Relaxed structures: I-42d SiO2(100) on Pm-3m BaSnO3(110)

2 cells of SiO2(100) on 3 of BaSnO3(110), with [001] along [1-11]; the film is strained by +3.4% and −2.1% in the plane and +0.7% along its normal. The learned potential PET-MAD placed the film on the substrate, for up to three pairs of terminations. DFT then relaxed up to 6 Å on each side of the interface, with the rest of the substrate held and the rest of the film rigid, and the same atoms of each slab alone.

The interface (21 Ba, 127 O, 32 Si and 21 Sn atoms), relaxed in r2SCAN+rVV10:
201
Lattice="4.1233 5.8312 0 -8.2465 5.8312 0 0 0 53.76" pbc="T T F"
O -6.184 4.471 6.876
O -2.061 4.47 6.876
O 2.063 4.471 6.876
Ba -4.122 5.684 7.884
Ba 0.001 5.684 7.884
Ba -4.122 11.515 7.884
O 0.001 2.621 8.028
O -4.122 8.452 8.028
O 0.001 8.452 8.028
Sn -2.06 2.974 8.125
Sn 2.063 2.974 8.125
Sn -2.06 8.805 8.125
O -6.185 7.136 9.324
O -2.061 7.136 9.324
O 2.062 7.136 9.324
O -2.065 4.23 9.696
O 2.058 4.23 9.696
O -2.065 10.061 9.696
O -0.001 0.017 10.955
Ba -0.002 2.889 11.006
Sn -6.185 5.826 10.959
O -4.124 5.848 10.955
Sn -2.062 5.826 10.959
O -0.001 5.848 10.955
Sn 2.061 5.826 10.959
Ba -4.126 8.72 11.006
Ba -0.003 8.72 11.006
O -2.062 1.458 12.428
O -6.185 4.373 12.428
O -2.062 4.373 12.428
O 2.062 4.373 12.428
O -6.185 7.289 12.428
O -2.062 7.289 12.428
Ba 0 0 13.886
O -4.123 2.916 13.886
Sn -2.062 2.916 13.886
O 0 2.916 13.886
Sn 2.062 2.916 13.886
Ba -4.123 5.831 13.886
Ba 0 5.831 13.886
O -4.123 8.747 13.886
Sn -2.062 8.747 13.886
O -2.062 1.458 15.344
O -6.185 4.373 15.344
O -2.062 4.373 15.344
O 2.062 4.373 15.344
O -6.185 7.289 15.344
O -2.062 7.289 15.344
O 0 0 16.802
Ba -4.123 2.916 16.802
Ba 0 2.916 16.802
Sn -6.185 5.831 16.802
O -4.123 5.831 16.802
Sn -2.062 5.831 16.802
O 0 5.831 16.802
Sn 2.062 5.831 16.802
Ba -4.123 8.747 16.802
O -2.062 1.458 18.259
O -6.185 4.373 18.259
O -2.062 4.373 18.259
O 2.062 4.373 18.259
O -6.185 7.289 18.259
O -2.062 7.289 18.259
Ba 0 0 19.717
O -4.123 2.916 19.717
Sn -2.062 2.916 19.717
O 0 2.916 19.717
Sn 2.062 2.916 19.717
Ba -4.123 5.831 19.717
Ba 0 5.831 19.717
O -4.123 8.747 19.717
Sn -2.062 8.747 19.717
O -2.062 1.458 21.175
O -6.185 4.373 21.175
O -2.062 4.373 21.175
O 2.062 4.373 21.175
O -6.185 7.289 21.175
O -2.062 7.289 21.175
Ba 0.001 2.918 22.594
O -8.233 5.835 22.634
Sn -6.172 5.824 22.639
O -4.125 5.832 22.587
O -0.013 5.821 22.649
Sn 2.065 5.837 22.61
Ba -4.098 8.745 22.606
Ba -0.027 8.744 22.621
Sn -2.077 5.837 22.651
O -2.03 1.448 24.053
O -6.115 4.404 24.101
O 2.057 4.42 24.06
O -2.129 7.26 24.096
O -2.111 4.477 24.223
O -6.19 7.216 24.164
O -0.04 8.583 25.344
O -4.101 8.841 25.324
Sn 2.065 2.942 25.426
O 0.001 2.996 25.401
Sn -2.062 2.899 25.46
Sn -2.073 8.743 25.492
Ba -0.001 0.011 25.625
Ba 0.071 5.813 25.635
Ba -4.143 5.836 25.782
O -1.839 1.408 26.918
O 2.122 4.371 26.946
O -6.173 4.462 26.967
O -2.224 7.285 27.017
O -5.875 7.704 27.21
O -2.607 3.754 27.317
Si -2.674 2.271 28.023
Si -5.59 9.099 28.032
O 0.079 7.194 28.097
O -4.041 9.395 28.371
Si -1.479 7.386 28.459
Si -2.56 9.988 28.484
O -1.629 8.845 29.159
O 1.961 3.382 29.462
O -6.669 5.444 29.456
O -1.977 6.262 29.496
O -2.246 2.295 29.562
O -4.419 6.356 30.42
O -0.286 3.576 30.596
Si 1.22 3.09 30.836
Si -5.962 6.035 30.789
Si -2.892 5.98 30.802
Si -1.79 3.119 30.852
O -2.73 4.404 31.161
O -6.787 7.361 31.228
O 1.698 4.03 32.039
O -5.919 4.98 32.019
O -1.748 2.083 32.084
O -2.481 6.907 32.057
O -0.056 7.408 32.825
O -4.176 10.322 32.843
Si 2.531 4.502 33.307
Si -1.592 7.417 33.307
Si 1.484 7.395 33.307
Si -2.639 10.311 33.307
O 2.003 5.947 33.804
O -2.12 8.863 33.804
O -2.531 2.598 34.537
O 2.425 3.468 34.538
O -6.654 5.513 34.537
O -1.699 6.383 34.538
O -0.054 3.037 35.268
O -4.177 5.953 35.268
Si -1.592 3.044 35.768
Si 1.484 3.022 35.768
Si -2.639 5.937 35.768
Si -5.715 5.959 35.768
O -2.12 4.489 36.265
O -6.243 7.405 36.265
O -1.699 2.01 36.999
O 1.593 4.055 36.998
O -5.822 4.926 36.999
O -2.531 6.971 36.998
O -0.054 7.41 37.729
O -4.177 10.326 37.729
Si 2.531 4.502 38.229
Si -1.592 7.417 38.229
Si 1.484 7.395 38.229
Si -2.639 10.311 38.229
O 2.003 5.947 38.726
O -2.12 8.863 38.726
O -2.531 2.598 39.459
O 2.425 3.468 39.46
O -6.654 5.513 39.459
O -1.699 6.383 39.46
O -0.054 3.037 40.19
O -4.177 5.953 40.19
Si -1.592 3.044 40.69
Si 1.484 3.022 40.69
Si -2.639 5.937 40.69
Si -5.715 5.959 40.69
O -2.12 4.489 41.187
O -6.243 7.405 41.187
O -1.71 2.009 41.924
O 1.602 4.04 41.943
O -5.833 4.924 41.924
O -2.522 6.955 41.943
O -0.058 7.478 42.732
O -4.182 10.394 42.732
Si 2.518 4.551 43.161
Si -1.606 7.466 43.161
Si 1.494 7.455 43.196
Si -2.629 10.37 43.196
O 1.96 5.97 43.667
O -2.164 8.886 43.667
O -2.441 2.707 44.371
O 2.42 3.45 44.389
O -6.564 5.623 44.371
O -1.703 6.365 44.389
Si 1.444 2.599 45.287
O -0.038 3.067 45.261
Si -2.679 5.514 45.287
O -4.161 5.983 45.261
Si -1.639 2.794 45.828
Si -5.763 5.71 45.828
O -2.06 4.407 46.195
O -6.184 7.322 46.195
O -1.766 1.71 46.875
O -5.889 4.625 46.875

The strained slab of I-42d SiO2(100) alone (64 O and 32 Si atoms), relaxed in r2SCAN+rVV10:
96
Lattice="4.1233 5.8312 0 -8.2465 5.8312 0 0 0 33.6" pbc="T T F"
O 2.957 4.316 7.013
O -2.248 8.666 7.83
O -0.077 7.019 8.331
Si 2.793 4.215 8.52
Si -1.53 7.603 8.85
Si 1.384 6.996 8.911
Si -2.601 9.676 9.127
O 2.301 5.791 9.154
O 1.658 3.308 9.269
O -6.26 5.379 9.314
O -2.327 2.589 9.416
O -2.256 6.264 9.382
O -4.155 9.664 9.484
O -1.594 8.706 10.078
O -4.507 6.675 10.629
Si 1.105 3.113 10.747
O -0.389 3.76 10.699
Si -6.012 6.127 10.739
Si -1.888 3.269 10.845
Si -3.043 6.054 10.793
O -2.929 4.461 11.13
O -7.046 7.341 11.065
O -1.854 2.089 11.944
O 1.744 3.976 11.95
O -5.982 5.052 11.957
O -2.436 6.856 12.026
O -0.059 7.406 12.777
O -4.183 10.334 12.809
Si 2.526 4.507 13.247
Si -1.597 7.423 13.247
Si 1.479 7.4 13.246
Si -2.644 10.316 13.246
O 1.998 5.952 13.744
O -2.125 8.868 13.744
O -2.536 2.603 14.477
O 2.42 3.473 14.478
O -6.659 5.519 14.477
O -1.704 6.389 14.478
O -0.059 3.042 15.207
O -4.183 5.958 15.207
Si -1.597 3.049 15.708
Si 1.479 3.027 15.707
Si -2.644 5.943 15.707
Si -5.72 5.965 15.708
O -2.125 4.495 16.205
O -6.248 7.41 16.205
O -1.704 2.015 16.939
O 1.588 4.061 16.938
O -5.827 4.931 16.939
O -2.536 6.976 16.938
O -0.059 7.416 17.669
O -4.183 10.331 17.669
Si 2.526 4.507 18.169
Si -1.597 7.423 18.169
Si 1.479 7.4 18.168
Si -2.644 10.316 18.168
O 1.998 5.952 18.666
O -2.125 8.868 18.666
O -2.536 2.603 19.399
O 2.42 3.473 19.4
O -6.659 5.519 19.399
O -1.704 6.389 19.4
O -0.059 3.042 20.13
O -4.183 5.958 20.13
Si -1.597 3.049 20.63
Si 1.479 3.027 20.629
Si -2.644 5.943 20.629
Si -5.72 5.965 20.63
O -2.125 4.495 21.127
O -6.248 7.41 21.127
O -1.715 2.014 21.864
O 1.597 4.045 21.882
O -5.838 4.929 21.864
O -2.527 6.961 21.882
O -0.063 7.484 22.672
O -4.187 10.399 22.672
Si 2.513 4.556 23.1
Si -1.611 7.472 23.1
Si 1.489 7.46 23.135
Si -2.634 10.375 23.135
O 1.955 5.976 23.606
O -2.169 8.891 23.606
O -2.446 2.713 24.31
O 2.415 3.455 24.328
O -6.569 5.628 24.31
O -1.708 6.371 24.328
Si 1.439 2.604 25.227
O -0.043 3.073 25.201
Si -2.684 5.52 25.227
O -4.166 5.988 25.201
Si -1.644 2.8 25.767
Si -5.768 5.715 25.767
O -2.065 4.412 26.134
O -6.189 7.328 26.134
O -1.771 1.715 26.814
O -5.894 4.631 26.814
